Relaxed structures from a DFT study of Ir(PF3) adsorbed on Si-terminated IrSi(011) (axes b < a < c)

They can include metastable forms and reference structures, such as a clean host or a free molecule. Learned potentials proposed many of the starting structures, and made any amorphous part.

A slab (F3Ir49PSi48), relaxed in rev-vdW-DF2 with the first 48 atoms held:
101
Lattice="13.176 0 0 -5.5698 11.9409 0 0 0 25" pbc="T T F"
Si 6.923 2.416 6
Si -0.296 2.818 6
Si 2.237 5.401 6
Si 8.194 5.803 6
Si -2.449 8.386 6
Si 3.507 8.788 6
Si 6.04 11.371 6
Si -1.179 11.774 6
Ir 0.398 0.6 6.788
Ir 4.62 2.107 6.788
Ir 8.888 3.585 6.788
Ir -0.066 5.092 6.788
Ir 4.201 6.571 6.788
Ir 8.423 8.078 6.788
Ir -0.485 9.556 6.788
Ir 3.737 11.063 6.788
Ir 6.696 0.194 7.05
Ir 10.963 1.672 7.05
Ir 2.009 3.179 7.05
Ir 6.277 4.657 7.05
Ir -2.677 6.164 7.05
Ir 1.59 7.643 7.05
Ir 5.812 9.15 7.05
Ir -3.096 10.628 7.05
Si 2.703 0.961 7.837
Si 8.66 1.364 7.837
Si 11.193 3.947 7.837
Si 3.973 4.349 7.837
Si 6.506 6.932 7.837
Si -0.713 7.334 7.837
Si 1.82 9.917 7.837
Si 7.777 10.319 7.837
Si 12.434 0.724 8.916
Si 5.215 1.126 8.916
Si 7.747 3.709 8.916
Si 0.528 4.111 8.916
Si 3.061 6.694 8.916
Si 9.018 7.096 8.916
Si -1.625 9.68 8.916
Si 4.331 10.082 8.916
Ir 10.131 0.415 9.704
Ir 1.222 1.894 9.704
Ir 5.444 3.401 9.704
Ir 9.712 4.879 9.704
Ir 0.758 6.386 9.704
Ir 5.025 7.864 9.704
Ir -3.929 9.371 9.704
Ir 0.339 10.849 9.704
Ir 3.314 0.001 9.916
Ir 7.524 1.505 9.91
Ir 11.784 2.963 9.924
Ir 2.846 4.496 9.931
Ir 7.115 5.964 9.919
Ir -1.848 7.469 9.913
Ir 2.429 8.951 9.918
Ir 6.665 10.488 9.94
Si 7.318 8.248 10.748
Si 0.132 8.623 10.746
Si 2.624 11.234 10.745
Si 3.513 2.281 10.76
Si 9.49 2.656 10.76
Si -1.162 5.245 10.777
Si 4.832 5.638 10.754
Si -4.524 11.614 10.77
Si 0.083 2.161 11.771
Si 6.161 2.53 11.89
Si 8.61 5.141 11.888
Si 1.447 5.509 11.874
Si 3.925 8.129 11.882
Si -3.228 8.477 11.883
Si -0.769 11.108 11.873
Si 5.23 11.473 11.869
Ir 6.851 0.312 12.589
Ir 2.125 3.289 12.554
Ir 6.3 4.848 12.616
Ir -2.503 6.271 12.598
Ir 1.616 7.839 12.596
Ir 5.971 9.255 12.598
Ir -3.09 10.824 12.612
Ir 10.991 1.838 12.708
Ir 4.204 1.353 12.811
Ir 8.402 2.902 12.838
Ir 3.692 5.884 12.801
Ir 8.014 7.327 12.809
Ir -0.995 8.871 12.807
Ir 3.314 10.316 12.805
Ir 7.423 11.841 12.796
Ir -0.475 4.382 12.934
Si 4.392 3.637 13.417
Si 5.667 7.047 13.419
Si 8.216 9.615 13.418
Si 0.98 10.038 13.423
Si 9.088 0.644 13.467
Si 10.359 4.081 13.466
Si -0.256 6.66 13.458
Si 2.063 0.924 13.733
Ir 0.171 2.072 14.278
P 0.534 3.317 16.017
F 1.706 4.375 16.029
F -0.594 4.251 16.616
F 0.91 2.575 17.36

A slab (F3Ir49PSi48), relaxed in rev-vdW-DF2 with the first 48 atoms held:
101
Lattice="13.176 0 0 -5.5698 11.9409 0 0 0 25" pbc="T T F"
Si 6.923 2.416 6
Si -0.296 2.818 6
Si 2.237 5.401 6
Si 8.194 5.803 6
Si -2.449 8.386 6
Si 3.507 8.788 6
Si 6.04 11.371 6
Si -1.179 11.774 6
Ir 0.398 0.6 6.788
Ir 4.62 2.107 6.788
Ir 8.888 3.585 6.788
Ir -0.066 5.092 6.788
Ir 4.201 6.571 6.788
Ir 8.423 8.078 6.788
Ir -0.485 9.556 6.788
Ir 3.737 11.063 6.788
Ir 6.696 0.194 7.05
Ir 10.963 1.672 7.05
Ir 2.009 3.179 7.05
Ir 6.277 4.657 7.05
Ir -2.677 6.164 7.05
Ir 1.59 7.643 7.05
Ir 5.812 9.15 7.05
Ir -3.096 10.628 7.05
Si 2.703 0.961 7.837
Si 8.66 1.364 7.837
Si 11.193 3.947 7.837
Si 3.973 4.349 7.837
Si 6.506 6.932 7.837
Si -0.713 7.334 7.837
Si 1.82 9.917 7.837
Si 7.777 10.319 7.837
Si 12.434 0.724 8.916
Si 5.215 1.126 8.916
Si 7.747 3.709 8.916
Si 0.528 4.111 8.916
Si 3.061 6.694 8.916
Si 9.018 7.096 8.916
Si -1.625 9.68 8.916
Si 4.331 10.082 8.916
Ir 10.131 0.415 9.704
Ir 1.222 1.894 9.704
Ir 5.444 3.401 9.704
Ir 9.712 4.879 9.704
Ir 0.758 6.386 9.704
Ir 5.025 7.864 9.704
Ir -3.929 9.371 9.704
Ir 0.339 10.849 9.704
Ir 7.547 1.531 9.938
Ir -1.373 2.985 9.915
Ir 2.837 4.489 9.909
Ir 7.097 5.946 9.922
Ir -1.842 7.48 9.93
Ir 2.428 8.948 9.918
Ir 6.641 10.453 9.912
Ir -2.258 11.934 9.917
Si 3.507 2.277 10.741
Si 0.144 8.622 10.75
Si 2.631 11.231 10.744
Si -4.556 11.606 10.742
Si 9.534 2.657 10.765
Si -1.174 5.265 10.754
Si 4.803 5.639 10.757
Si 7.327 8.228 10.773
Si 8.566 5.136 11.769
Si 0.108 2.14 11.871
Si 6.106 2.505 11.867
Si 1.467 5.505 11.889
Si 3.917 8.115 11.887
Si -3.245 8.483 11.872
Si -0.768 11.103 11.881
Si 5.256 11.45 11.882
Ir -2.567 6.263 12.547
Ir 6.849 0.287 12.591
Ir 10.962 1.856 12.605
Ir 2.157 3.286 12.582
Ir 1.606 7.822 12.61
Ir 5.98 9.243 12.592
Ir -3.078 10.813 12.59
Ir 6.297 4.811 12.703
Ir 4.19 1.349 12.799
Ir 8.3 2.874 12.789
Ir -0.491 4.326 12.803
Ir 3.71 5.875 12.832
Ir -1 8.858 12.795
Ir 3.321 10.301 12.802
Ir 7.488 11.844 12.802
Ir 8.009 7.355 12.928
Si 9.092 0.648 13.414
Si 1.857 1.07 13.421
Si -0.302 6.609 13.414
Si 0.975 10.021 13.416
Si 4.394 3.617 13.464
Si 5.666 7.054 13.463
Si 8.227 9.634 13.455
Si 10.547 3.895 13.731
Ir 8.656 5.044 14.273
P 9.024 6.287 16.011
F -2.988 7.355 16.018
F 7.893 7.211 16.622
F 9.42 5.545 17.347

A slab (F3Ir49PSi48), relaxed in rev-vdW-DF2 with the first 48 atoms held:
101
Lattice="13.176 0 0 -5.5698 11.9409 0 0 0 25" pbc="T T F"
Si 6.923 2.416 6
Si -0.296 2.818 6
Si 2.237 5.401 6
Si 8.194 5.803 6
Si -2.449 8.386 6
Si 3.507 8.788 6
Si 6.04 11.371 6
Si -1.179 11.774 6
Ir 0.398 0.6 6.788
Ir 4.62 2.107 6.788
Ir 8.888 3.585 6.788
Ir -0.066 5.092 6.788
Ir 4.201 6.571 6.788
Ir 8.423 8.078 6.788
Ir -0.485 9.556 6.788
Ir 3.737 11.063 6.788
Ir 6.696 0.194 7.05
Ir 10.963 1.672 7.05
Ir 2.009 3.179 7.05
Ir 6.277 4.657 7.05
Ir -2.677 6.164 7.05
Ir 1.59 7.643 7.05
Ir 5.812 9.15 7.05
Ir -3.096 10.628 7.05
Si 2.703 0.961 7.837
Si 8.66 1.364 7.837
Si 11.193 3.947 7.837
Si 3.973 4.349 7.837
Si 6.506 6.932 7.837
Si -0.713 7.334 7.837
Si 1.82 9.917 7.837
Si 7.777 10.319 7.837
Si 12.434 0.724 8.916
Si 5.215 1.126 8.916
Si 7.747 3.709 8.916
Si 0.528 4.111 8.916
Si 3.061 6.694 8.916
Si 9.018 7.096 8.916
Si -1.625 9.68 8.916
Si 4.331 10.082 8.916
Ir 10.131 0.415 9.704
Ir 1.222 1.894 9.704
Ir 5.444 3.401 9.704
Ir 9.712 4.879 9.704
Ir 0.758 6.386 9.704
Ir 5.025 7.864 9.704
Ir -3.929 9.371 9.704
Ir 0.339 10.849 9.704
Ir 3.313 0 9.915
Ir 7.524 1.504 9.909
Ir 11.784 2.962 9.923
Ir 2.845 4.496 9.931
Ir 7.115 5.964 9.918
Ir -1.848 7.468 9.912
Ir 2.428 8.95 9.918
Ir 6.664 10.487 9.94
Si 7.318 8.247 10.746
Si 0.131 8.622 10.744
Si 2.624 11.233 10.743
Si 3.513 2.28 10.757
Si 9.49 2.655 10.758
Si -1.163 5.244 10.775
Si 4.831 5.638 10.751
Si -4.525 11.614 10.768
Si 0.079 2.154 11.77
Si 6.157 2.524 11.889
Si 8.606 5.134 11.887
Si 1.444 5.502 11.873
Si 3.921 8.122 11.881
Si -3.232 8.47 11.882
Si -0.773 11.101 11.872
Si 5.226 11.466 11.868
Ir 6.846 0.305 12.585
Ir 2.121 3.282 12.55
Ir 6.295 4.841 12.612
Ir -2.507 6.264 12.595
Ir 1.611 7.832 12.592
Ir 5.967 9.247 12.595
Ir -3.095 10.817 12.609
Ir 10.987 1.83 12.706
Ir 4.199 1.347 12.807
Ir 8.399 2.895 12.835
Ir 3.688 5.877 12.797
Ir 8.009 7.32 12.804
Ir -0.999 8.864 12.804
Ir 3.309 10.309 12.802
Ir 7.419 11.834 12.793
Ir -0.479 4.375 12.931
Si 4.388 3.63 13.416
Si 5.662 7.04 13.418
Si 8.211 9.608 13.417
Si 0.975 10.031 13.422
Si 9.083 0.637 13.466
Si 10.355 4.075 13.465
Si -0.261 6.654 13.456
Si 2.059 0.917 13.731
Ir 0.167 2.066 14.277
P 0.535 3.312 16.013
F 1.719 4.357 16.024
F -0.584 4.261 16.606
F 0.901 2.572 17.36
